Relaxed structures from a DFT study of these cases:
- an In vacancy with added 2 H near the interface of amorphous HfO2 on amorphous In3GaZn2O8
- an In vacancy near the interface of amorphous HfO2 on amorphous In3GaZn2O8

They can include metastable forms and reference structures, such as a clean host or a free molecule. Learned potentials proposed many of the starting structures, and made any amorphous part.

A periodic cell (Ga10H2Hf40In29O160Zn20, net moment 1 μB), relaxed in r2SCAN:
261
Lattice="11 0 0 0 11 0 0 0 26.6804" pbc="T T T"
O 4.341 5.739 0.326
In 1.715 9.248 0.263
O 5.052 0.01 0.519
Ga 0.832 4.075 0.747
O 3.465 8.259 0.725
O 10.502 5.388 0.917
In 9.622 1.827 0.957
Zn 5.043 1.873 1.086
O 0.392 7.784 1.13
O 7 5.293 1.424
Zn 6.896 7.383 1.418
O 7.406 9.646 1.475
O 8.843 7.333 1.592
In 9.601 9.383 1.794
O 0.57 2.607 1.921
O 0.688 10.213 1.905
In 1.873 0.952 1.982
O 1.933 5.044 1.987
In 4.853 9.502 1.957
In 3.647 6.502 2.105
Zn 7.203 0.417 2.249
In 8.874 5.249 2.341
O 3.557 2.158 2.43
Zn 5.911 4.11 2.437
Ga 0.72 6.448 2.405
O 9.217 0.401 2.483
O 6.415 2.268 2.508
O 9.129 3.187 2.791
O 5.378 7.603 2.756
O 3.116 10.406 2.938
Zn 3.013 3.798 3.309
O 2.104 7.335 3.291
O 4.591 5.011 3.455
O 5.776 10.708 3.537
O 10.499 5.909 3.669
In 1.521 9.242 3.7
Zn 4.23 0.85 3.837
O 10.248 9.082 3.891
Zn 7.718 2.406 3.978
In 10.979 3.392 3.999
O 7.882 5.608 4.24
O 0.673 1.286 4.274
In 9.935 0.123 4.516
In 5.757 6.559 4.652
In 9.221 7.366 4.664
O 1.843 3.945 4.809
O 7.261 8.078 4.892
O 7.995 0.67 4.964
In 6.621 9.935 5.318
O 3.484 1.35 5.491
O 7.047 3.066 5.704
O 9.798 3.679 5.676
O 3.829 6.901 5.654
O 1.827 9.277 5.758
Ga 8.076 4.63 5.854
In 1.524 1.188 6.239
In 2.596 5.271 6.235
O 6.286 5.459 6.34
O 4.72 9.714 6.32
O 10.648 0.052 6.525
O 9.867 7.943 6.549
Ga 3.343 8.457 6.499
Ga 4.234 0.413 6.904
Zn 5.472 3.57 6.898
In 7.617 1.408 6.987
Zn 0.292 9.177 6.966
O 7.423 10.336 7.218
O 5.548 1.558 7.443
O 3.791 4.211 7.504
O 8.761 5.321 7.467
O 0.974 5.596 7.462
In 10.561 3.992 7.706
O 2.709 0.283 7.906
O 0.85 2.267 7.948
Ga 9.119 7.064 7.938
O 9.057 2.327 8.111
Zn 6.445 6.005 8.141
O 2.9 8.027 8.248
In 10.332 0.593 8.575
O 7.516 7.555 8.775
O 0.502 9.747 8.845
O 6.277 4.106 8.867
Zn 1.442 6.709 9.037
In 7.023 9.692 9.119
O 10.393 7.023 9.274
Zn 2.143 1.864 9.378
H 4.466 7.126 9.389
Zn 5.385 1.273 9.456
In 2.662 9.701 9.511
In 4.212 4.479 9.582
O 5.163 6.489 9.634
O 4.904 10.329 9.648
O 7.259 1.171 9.716
O 9.06 10.054 9.723
In 7.982 3.367 9.774
O 10.006 4.255 9.809
O 3.972 2.423 9.895
O 2.44 5.484 10.098
Ga 10.473 8.805 10.23
O 10.46 1.214 10.532
O 1.3 7.993 10.629
O 2.375 0.337 10.777
Ga 9.753 5.925 10.793
In 6.904 7.103 11.04
O 1.676 2.916 11.222
O 7.939 5.305 11.151
O 6.669 9.146 11.176
In 8.544 0.59 11.259
O 9.148 7.688 11.32
In 10.624 3.058 11.622
Ga 5.135 10.107 11.607
O 3.582 8.949 11.727
O 8.502 2.72 11.77
Zn 0.801 0.39 11.859
H 4.006 8.072 11.851
In 3.581 1.946 11.957
O 4.077 4.133 12.011
In 2.056 4.857 12.041
O 10.919 9.645 12.022
O 5.434 0.883 12.227
O 10.864 5.253 12.154
O 5.398 6.844 12.549
In 1.458 8.282 12.742
Zn 8.082 4.263 12.914
In 9.196 8.8 13.107
O 8.143 10.711 13.055
O 10.812 1.477 13.15
Ga 5.003 5.179 13.189
O 2.258 6.445 13.446
O 2.623 0.984 13.571
O 6.394 4.121 13.738
O 5.232 9.857 13.682
O 1.223 3.885 13.905
O 10.745 7.55 13.88
Zn 5.894 8.03 14.032
O 7.762 7.761 14.102
Hf 6.379 0.426 14.23
O 9.272 4.641 14.386
Hf 0.103 5.638 14.373
Zn 3.402 10.363 14.369
Zn 9.777 0.699 14.685
Hf 1.188 2.03 14.682
O 2.283 8.762 14.681
O 4.343 5.319 14.95
O 5.218 1.944 15.06
O 8.08 0.426 15.415
Hf 3.126 6.959 15.382
O 0.479 10.93 15.375
Zn 8.353 6.741 15.558
O 10.428 2.42 15.659
Hf 5.838 3.925 15.717
O 4.889 7.98 15.693
O 1.543 5.819 15.954
O 2.464 2.405 16.215
O 10.056 5.985 16.247
O 5.839 10.779 16.175
O 7.509 2.823 16.339
O 6.982 5.468 16.342
O 3.109 10.753 16.305
Hf 9.277 3.9 16.391
Hf 1.37 9.743 16.667
Hf 4.347 1.249 16.829
O 7.641 7.951 17.053
Hf 5.81 8.948 17.205
Hf 7.793 0.947 17.327
O 4.694 3.421 17.307
O 2.498 7.84 17.312
O 10.801 8.31 17.384
O 0.115 4.105 17.605
Hf 0.645 6.443 17.694
O 9.483 10.7 17.663
Hf 1.997 3.336 17.902
O 8.628 4.663 18.193
O 5.942 1.297 18.307
O 9.227 2.083 18.274
Hf 7.087 6.033 18.321
Hf 9.037 8.827 18.334
O 5.303 7.398 18.429
O 4.491 9.909 18.536
O 7.226 10.049 18.524
O 1.29 10.678 18.474
O 3.362 1.918 18.667
O 2.184 5.173 18.755
O 0.89 2.14 19.125
Hf 10.481 0.57 19.237
O 5.98 4.835 19.327
Hf 5.236 3.024 19.423
Hf 10.034 3.682 19.432
Hf 3.595 8.154 19.358
O 10.673 5.871 19.516
O 8.346 7.196 19.485
O 1.47 7.716 19.743
O 10.004 9.494 20.005
Hf 5.904 10.717 20.039
Hf 2.502 0.681 20.071
O 6.814 2.446 20.501
O 4.51 1.046 20.721
O 9.819 1.944 20.718
O 8.697 4.51 20.727
Hf 1.519 5.777 20.656
O 3.616 6.601 20.671
O 2.718 9.708 20.728
O 5.098 9.056 20.923
O 0.642 0.187 21.007
O 0.471 3.995 21.05
O 4.285 3.701 21.132
Hf 9.287 6.353 21.138
Hf 0.702 9.079 21.191
O 7.337 10.679 21.392
O 2.297 1.932 21.707
O 0.092 6.982 21.894
Hf 7.483 3.481 21.993
Hf 0.316 2.146 22.079
O 8.023 7.619 22.092
Hf 4.394 5.496 22.211
O 6.408 5.204 22.383
O 2.256 5.633 22.548
Hf 4.144 2.151 22.64
Hf 3.906 9.136 22.582
Hf 8.204 9.533 22.663
O 1.959 8.563 22.821
O 10.219 9.406 22.799
O 4.19 0.034 23.113
O 8.852 5.368 23.087
O 6.184 2.358 23.257
O 8.89 2.611 23.282
O 4.8 7.37 23.282
O 4.032 4.053 23.622
O 0.603 0.669 23.729
O 0.431 3.247 23.819
Hf 7.254 6.589 23.8
Hf 1.343 6.869 23.827
O 7.27 8.651 24.266
O 8.609 10.92 24.261
Hf 9.721 4.201 24.541
O 3.207 1.837 24.556
Hf 7.518 1.705 24.681
Hf 10.504 10.248 24.692
O 6.127 0.188 24.928
O 10.925 5.906 24.91
O 3.736 9.2 24.86
O 5.752 5.787 24.997
O 2.795 6.302 25.058
O 0.578 8.501 25.243
Hf 4.12 0.12 25.257
Hf 1.17 1.892 25.27
O 8.046 3.505 25.501
O 8.393 6.27 25.499
Hf 3.857 4.311 25.592
Hf 4.48 7.379 25.584
Hf 7.277 9.886 26.074
O 10.837 0.565 26.206
O 10.597 3.122 26.204
O 9.283 9.145 26.223
O 2.169 3.504 26.288
Zn 6.758 4.687 26.299
O 5.288 3.144 26.358
Hf 10.023 7.107 26.356
O 2.378 0.31 26.512
O 6.034 8.287 26.556
O 7.921 0.959 26.651

A periodic cell (Ga10H2Hf40In29O160Zn20, net moment 1 μB), relaxed in r2SCAN:
261
Lattice="11 0 0 0 11 0 0 0 26.6804" pbc="T T T"
O 4.34 5.739 0.328
In 1.716 9.248 0.257
O 5.059 0.007 0.509
Ga 0.832 4.08 0.744
O 3.465 8.258 0.724
O 10.501 5.391 0.915
In 9.616 1.832 0.953
Zn 5.055 1.87 1.085
O 0.393 7.785 1.129
O 6.999 5.29 1.425
Zn 6.893 7.377 1.415
O 7.401 9.652 1.476
O 8.839 7.333 1.586
In 9.594 9.387 1.786
O 0.573 2.611 1.915
O 0.681 10.222 1.885
In 1.875 0.957 1.975
O 1.934 5.049 1.984
In 4.858 9.501 1.953
In 3.648 6.504 2.11
Zn 7.202 0.414 2.273
In 8.874 5.25 2.342
O 3.564 2.158 2.424
Zn 5.917 4.108 2.448
Ga 0.72 6.449 2.406
O 9.213 0.405 2.481
O 6.418 2.266 2.513
O 9.132 3.187 2.775
O 5.38 7.603 2.756
O 3.118 10.409 2.914
Zn 3.019 3.798 3.3
O 2.101 7.342 3.29
O 4.598 5.013 3.464
O 5.773 10.701 3.543
O 10.494 5.91 3.667
In 1.509 9.254 3.669
Zn 4.226 0.844 3.836
O 10.239 9.083 3.873
Zn 7.735 2.414 3.978
In 10.993 3.373 3.991
O 7.872 5.602 4.244
O 0.685 1.264 4.254
In 9.931 0.123 4.51
In 5.763 6.564 4.657
In 9.226 7.367 4.662
O 1.853 3.947 4.796
O 7.268 8.079 4.893
O 7.99 0.677 4.966
In 6.624 9.934 5.328
O 3.489 1.339 5.496
O 9.779 3.623 5.647
O 3.827 6.895 5.648
O 7.035 3.075 5.698
O 1.83 9.351 5.716
Ga 8.085 4.626 5.855
In 1.528 1.118 6.225
In 2.621 5.243 6.244
O 4.72 9.699 6.313
O 6.298 5.481 6.374
O 10.632 0.041 6.51
O 9.906 7.924 6.536
Ga 3.321 8.467 6.458
Ga 4.24 0.396 6.907
Zn 5.482 3.55 6.877
In 7.624 1.411 6.993
Zn 0.313 9.174 6.964
O 7.413 10.344 7.23
O 5.551 1.548 7.438
O 8.81 5.308 7.435
O 3.833 4.216 7.535
O 1.003 5.505 7.468
In 10.571 3.959 7.676
O 2.725 0.268 7.919
O 0.863 2.235 7.923
Ga 9.121 7.054 7.917
O 9.083 2.31 8.105
Zn 6.349 6.041 8.169
O 2.742 8.074 8.156
In 10.339 0.586 8.572
O 7.51 7.562 8.704
O 6.362 4.011 8.764
O 0.479 9.771 8.831
Zn 1.387 6.782 8.913
In 7.028 9.654 9.128
Zn 2.172 1.845 9.335
O 10.382 7.025 9.262
Zn 5.412 1.248 9.453
In 2.635 9.667 9.536
In 4.37 4.432 9.612
O 7.282 1.191 9.726
O 5.304 6.325 9.745
O 9.056 10.062 9.738
O 4.915 10.32 9.653
In 8.031 3.363 9.774
O 10.035 4.257 9.796
O 3.998 2.41 9.891
O 2.656 5.722 10.158
H 3.239 6.487 10.314
Ga 10.491 8.816 10.253
O 10.489 1.215 10.539
O 1.29 8.081 10.641
O 2.359 0.351 10.767
Ga 9.764 5.938 10.785
In 6.843 7.04 11.032
O 1.7 2.989 11.162
O 7.978 5.287 11.171
O 6.677 9.107 11.192
In 8.566 0.586 11.265
O 9.15 7.688 11.312
In 10.65 3.074 11.598
Ga 5.153 10.094 11.6
O 8.534 2.713 11.775
O 3.598 8.961 11.755
Zn 0.804 0.389 11.877
In 3.568 1.932 11.94
H 4.029 8.094 11.927
O 4.084 4.113 12.036
In 2.08 4.848 12.084
O 10.904 5.266 12.135
O 10.839 9.706 12.092
O 5.417 0.876 12.229
O 5.36 6.846 12.595
In 1.401 8.3 12.733
Zn 8.091 4.249 12.914
In 9.15 8.8 13.09
O 8.108 10.739 13.062
O 10.803 1.496 13.151
Ga 5.007 5.17 13.213
O 2.252 6.459 13.441
O 2.584 0.965 13.541
O 5.231 9.861 13.701
O 6.404 4.12 13.753
O 1.223 3.873 13.91
O 10.713 7.535 13.88
Zn 5.883 8.037 14.049
O 7.746 7.775 14.128
Hf 6.371 0.432 14.229
O 9.279 4.631 14.387
Hf 0.096 5.639 14.372
Zn 3.392 10.349 14.351
Zn 9.757 0.687 14.659
Hf 1.187 2.015 14.692
O 2.252 8.766 14.679
O 4.33 5.312 14.967
O 5.2 1.948 15.066
O 8.074 0.421 15.423
Hf 3.113 6.966 15.375
O 0.469 10.951 15.381
O 10.402 2.419 15.638
Zn 8.356 6.753 15.569
Hf 5.829 3.923 15.728
O 4.87 7.986 15.706
O 1.533 5.826 15.95
O 2.453 2.404 16.217
O 5.839 10.789 16.188
O 7.497 2.82 16.346
O 6.989 5.462 16.346
O 10.045 5.986 16.253
O 3.102 10.756 16.289
Hf 9.258 3.91 16.4
Hf 1.364 9.747 16.662
Hf 4.344 1.242 16.836
O 7.631 7.952 17.062
Hf 5.802 8.954 17.209
Hf 7.787 0.944 17.329
O 4.68 3.421 17.316
O 2.484 7.845 17.308
O 10.793 8.316 17.382
O 0.111 4.093 17.592
Hf 0.643 6.453 17.694
O 9.476 10.701 17.667
Hf 1.998 3.339 17.907
O 8.623 4.665 18.201
O 5.937 1.298 18.315
O 9.233 2.087 18.26
Hf 7.079 6.039 18.324
Hf 9.03 8.829 18.339
O 5.297 7.404 18.435
O 4.481 9.916 18.534
O 7.22 10.049 18.531
O 1.288 10.681 18.47
O 3.356 1.914 18.668
O 2.177 5.178 18.752
O 0.89 2.144 19.128
Hf 10.48 0.571 19.234
O 5.974 4.838 19.325
Hf 5.231 3.024 19.427
Hf 10.034 3.683 19.431
Hf 3.588 8.159 19.361
O 10.67 5.87 19.51
O 8.342 7.196 19.488
O 1.464 7.718 19.741
O 10 9.496 20.007
Hf 5.899 10.72 20.042
Hf 2.498 0.683 20.075
O 6.813 2.452 20.502
O 4.506 1.051 20.723
O 9.815 1.945 20.712
O 8.698 4.51 20.727
Hf 1.514 5.78 20.657
O 3.61 6.604 20.671
O 2.712 9.71 20.73
O 5.09 9.058 20.921
O 0.637 0.189 21.006
O 0.469 3.997 21.049
O 4.278 3.705 21.132
Hf 9.283 6.353 21.14
Hf 0.696 9.081 21.194
O 7.33 10.682 21.396
O 2.292 1.934 21.709
O 0.089 6.982 21.891
Hf 7.48 3.486 21.994
Hf 0.309 2.147 22.08
O 8.021 7.62 22.093
Hf 4.39 5.5 22.213
O 6.403 5.209 22.382
O 2.251 5.635 22.548
Hf 4.14 2.156 22.642
Hf 3.901 9.137 22.584
Hf 8.2 9.534 22.664
O 1.955 8.564 22.822
O 10.216 9.406 22.799
O 4.183 0.036 23.111
O 8.848 5.37 23.086
O 6.18 2.363 23.254
O 8.89 2.613 23.277
O 4.797 7.371 23.281
O 4.03 4.057 23.622
O 0.6 0.671 23.726
O 0.429 3.25 23.816
Hf 7.25 6.593 23.802
Hf 1.341 6.87 23.829
O 7.266 8.654 24.266
O 8.608 10.922 24.256
Hf 9.72 4.203 24.54
O 3.206 1.842 24.554
Hf 7.516 1.707 24.678
Hf 10.5 10.251 24.692
O 6.125 0.19 24.918
O 10.921 5.908 24.909
O 3.734 9.202 24.86
O 5.749 5.789 24.998
O 2.792 6.304 25.058
O 0.574 8.503 25.241
Hf 4.118 0.123 25.254
Hf 1.168 1.895 25.268
O 8.043 3.508 25.495
O 8.391 6.272 25.497
Hf 3.859 4.311 25.594
Hf 4.477 7.381 25.588
Hf 7.27 9.893 26.076
O 10.833 0.572 26.201
O 10.595 3.126 26.202
O 9.278 9.149 26.221
O 2.168 3.506 26.286
Zn 6.756 4.686 26.299
O 5.29 3.141 26.354
Hf 10.02 7.11 26.357
O 2.377 0.313 26.505
O 7.92 0.961 26.642
O 6.033 8.287 26.558

A periodic cell (Ga10H2Hf40In29O160Zn20, net moment 1 μB), relaxed in r2SCAN:
261
Lattice="11 0 0 0 11 0 0 0 26.6804" pbc="T T T"
O 4.336 5.738 0.327
In 1.712 9.247 0.261
O 5.049 0.005 0.519
Ga 0.83 4.073 0.745
O 3.461 8.258 0.729
O 10.502 5.388 0.919
In 9.618 1.826 0.952
Zn 5.035 1.867 1.086
O 0.388 7.784 1.131
O 6.995 5.292 1.423
Zn 6.892 7.381 1.416
O 7.402 9.642 1.477
O 8.84 7.33 1.597
In 9.598 9.38 1.791
O 0.567 2.607 1.92
O 0.684 10.211 1.906
In 1.868 0.95 1.984
O 1.928 5.039 1.992
In 4.849 9.499 1.959
In 3.642 6.5 2.105
Zn 7.196 0.414 2.242
In 8.868 5.245 2.338
O 3.554 2.149 2.438
Zn 5.903 4.104 2.425
Ga 0.714 6.445 2.403
O 9.213 0.399 2.479
O 6.411 2.263 2.505
O 9.124 3.184 2.788
O 5.374 7.6 2.76
O 3.112 10.403 2.944
Zn 3.007 3.795 3.304
O 2.097 7.33 3.293
O 4.587 5.005 3.452
O 5.772 10.703 3.542
O 10.495 5.899 3.671
In 1.516 9.238 3.699
Zn 4.223 0.841 3.849
O 10.244 9.079 3.892
Zn 7.713 2.398 3.974
In 10.975 3.396 3.994
O 7.873 5.609 4.236
O 0.671 1.285 4.265
In 9.932 0.125 4.506
In 5.754 6.55 4.649
In 9.216 7.362 4.665
O 1.849 3.917 4.819
O 7.255 8.069 4.915
O 7.992 0.664 4.964
In 6.617 9.932 5.324
O 3.484 1.335 5.513
O 7.035 3.054 5.699
O 9.78 3.677 5.667
O 3.823 6.882 5.655
Ga 8.061 4.623 5.843
O 1.835 9.283 5.76
In 1.519 1.198 6.229
In 2.605 5.241 6.246
O 6.262 5.434 6.336
O 4.714 9.715 6.33
O 10.647 0.062 6.515
O 9.88 7.94 6.544
Ga 3.349 8.448 6.489
Ga 4.223 0.403 6.937
Zn 5.456 3.558 6.894
In 7.611 1.404 6.985
Zn 0.287 9.192 6.951
O 7.421 10.335 7.224
O 5.542 1.554 7.458
O 8.74 5.343 7.454
O 0.985 5.547 7.462
O 3.78 4.193 7.562
In 10.544 3.997 7.685
O 0.847 2.283 7.929
Ga 9.119 7.088 7.942
O 2.7 0.319 7.957
O 9.057 2.321 8.106
Zn 6.512 5.984 8.129
O 2.936 8.022 8.244
In 10.329 0.585 8.57
O 7.516 7.57 8.775
O 0.508 9.758 8.827
O 6.316 4.085 8.86
Zn 1.399 6.797 8.912
In 7.025 9.704 9.135
H 4.557 7.143 9.238
Zn 2.174 1.942 9.323
O 10.378 7.032 9.281
Zn 5.399 1.24 9.469
In 2.631 9.686 9.54
In 4.318 4.442 9.609
O 5.186 6.485 9.598
O 4.876 10.313 9.641
O 7.273 1.143 9.72
O 9.075 10.045 9.731
In 8.012 3.35 9.778
O 10.024 4.257 9.793
O 3.995 2.406 9.912
O 2.607 5.683 10.197
Ga 10.514 8.808 10.263
O 10.491 1.211 10.523
H 3.034 6.497 10.507
O 1.341 8.047 10.612
O 2.365 0.379 10.833
Ga 9.764 5.929 10.79
In 6.936 7.116 11.042
O 1.706 2.969 11.14
O 7.953 5.293 11.137
O 6.625 9.152 11.176
In 8.571 0.575 11.266
O 9.144 7.681 11.344
In 10.646 3.06 11.597
Ga 5.091 10.115 11.625
O 8.523 2.71 11.759
O 3.294 9.516 11.825
Zn 0.774 0.38 11.909
In 3.613 1.966 11.986
O 4.106 4.145 11.995
In 2.072 4.815 12.132
O 10.895 5.247 12.137
O 10.861 9.677 12.06
O 5.45 0.902 12.237
O 5.474 6.809 12.546
In 1.479 8.322 12.706
Zn 8.095 4.252 12.906
In 9.204 8.81 13.128
O 8.13 10.727 13.061
O 10.812 1.527 13.151
Ga 5.05 5.173 13.196
O 2.29 6.47 13.423
O 2.618 1.043 13.577
O 6.411 4.078 13.739
O 5.235 9.842 13.67
O 1.233 3.893 13.922
O 10.767 7.55 13.866
Zn 5.892 8.022 14.012
O 7.769 7.809 14.143
Hf 6.378 0.416 14.225
Zn 3.372 10.361 14.283
O 9.271 4.659 14.381
Hf 0.095 5.658 14.38
Zn 9.762 0.724 14.668
Hf 1.177 2.03 14.712
O 2.268 8.761 14.695
O 4.348 5.309 14.936
O 5.215 1.938 15.067
O 8.076 0.433 15.416
Hf 3.131 6.968 15.37
O 0.475 10.95 15.36
Zn 8.348 6.743 15.564
O 10.414 2.432 15.669
Hf 5.838 3.914 15.722
O 4.898 7.968 15.686
O 1.542 5.837 15.946
O 2.464 2.416 16.227
O 5.839 10.771 16.173
O 7.509 2.825 16.35
O 6.987 5.461 16.342
O 10.055 5.993 16.25
O 3.107 10.76 16.262
Hf 9.27 3.912 16.394
Hf 1.38 9.749 16.642
Hf 4.344 1.236 16.826
O 7.638 7.944 17.065
Hf 5.811 8.945 17.198
Hf 7.795 0.947 17.328
O 4.697 3.42 17.312
O 2.507 7.845 17.316
O 10.805 8.315 17.378
O 0.12 4.112 17.608
Hf 0.651 6.451 17.696
O 9.484 10.699 17.66
Hf 2.001 3.34 17.915
O 8.629 4.664 18.2
O 5.943 1.292 18.307
O 9.229 2.08 18.28
Hf 7.085 6.034 18.323
Hf 9.04 8.826 18.331
O 5.299 7.397 18.427
O 4.486 9.912 18.527
O 7.227 10.045 18.522
O 1.298 10.682 18.459
O 3.365 1.915 18.668
O 2.189 5.182 18.756
O 0.892 2.141 19.128
Hf 10.486 0.567 19.231
O 5.981 4.835 19.332
Hf 3.589 8.153 19.344
Hf 5.239 3.02 19.421
Hf 10.036 3.68 19.432
O 10.672 5.872 19.518
O 8.345 7.194 19.489
O 1.463 7.715 19.738
O 10.007 9.493 20.002
Hf 5.907 10.715 20.035
Hf 2.506 0.674 20.065
O 6.816 2.444 20.501
O 4.513 1.042 20.721
O 9.824 1.939 20.72
O 8.703 4.506 20.733
Hf 1.517 5.779 20.657
O 3.612 6.609 20.674
O 2.719 9.701 20.724
O 5.101 9.058 20.92
O 0.647 0.183 21.002
O 0.477 3.993 21.048
O 4.284 3.699 21.13
Hf 9.286 6.352 21.137
Hf 0.702 9.077 21.189
O 7.339 10.68 21.39
O 2.3 1.926 21.703
O 0.091 6.981 21.897
Hf 7.481 3.48 21.992
Hf 0.321 2.143 22.075
O 8.021 7.617 22.094
Hf 4.392 5.493 22.206
O 6.405 5.203 22.383
O 2.255 5.631 22.549
Hf 4.144 2.148 22.638
Hf 3.907 9.131 22.575
Hf 8.201 9.532 22.662
O 1.959 8.561 22.82
O 10.216 9.406 22.798
O 4.188 0.029 23.112
O 8.848 5.368 23.092
O 6.182 2.357 23.258
O 8.884 2.61 23.284
O 4.802 7.367 23.283
O 4.031 4.05 23.619
O 0.603 0.666 23.728
O 0.429 3.244 23.817
Hf 7.249 6.589 23.799
Hf 1.341 6.868 23.825
O 7.267 8.651 24.267
O 8.607 10.918 24.262
Hf 9.719 4.197 24.538
O 3.205 1.834 24.554
Hf 7.516 1.704 24.681
Hf 10.501 10.247 24.689
O 6.123 0.186 24.928
O 10.921 5.904 24.91
O 3.731 9.197 24.862
O 5.748 5.783 24.997
O 2.792 6.3 25.058
O 0.574 8.499 25.243
Hf 4.116 0.116 25.255
Hf 1.169 1.89 25.269
O 8.047 3.501 25.506
O 8.387 6.272 25.503
Hf 3.857 4.31 25.59
Hf 4.476 7.377 25.584
Hf 7.273 9.883 26.073
O 10.835 0.565 26.204
O 10.597 3.121 26.204
O 9.28 9.143 26.224
O 2.169 3.503 26.288
Zn 6.758 4.686 26.296
O 5.285 3.144 26.364
Hf 10.019 7.105 26.354
O 2.376 0.309 26.514
O 6.03 8.284 26.557
O 7.917 0.954 26.653
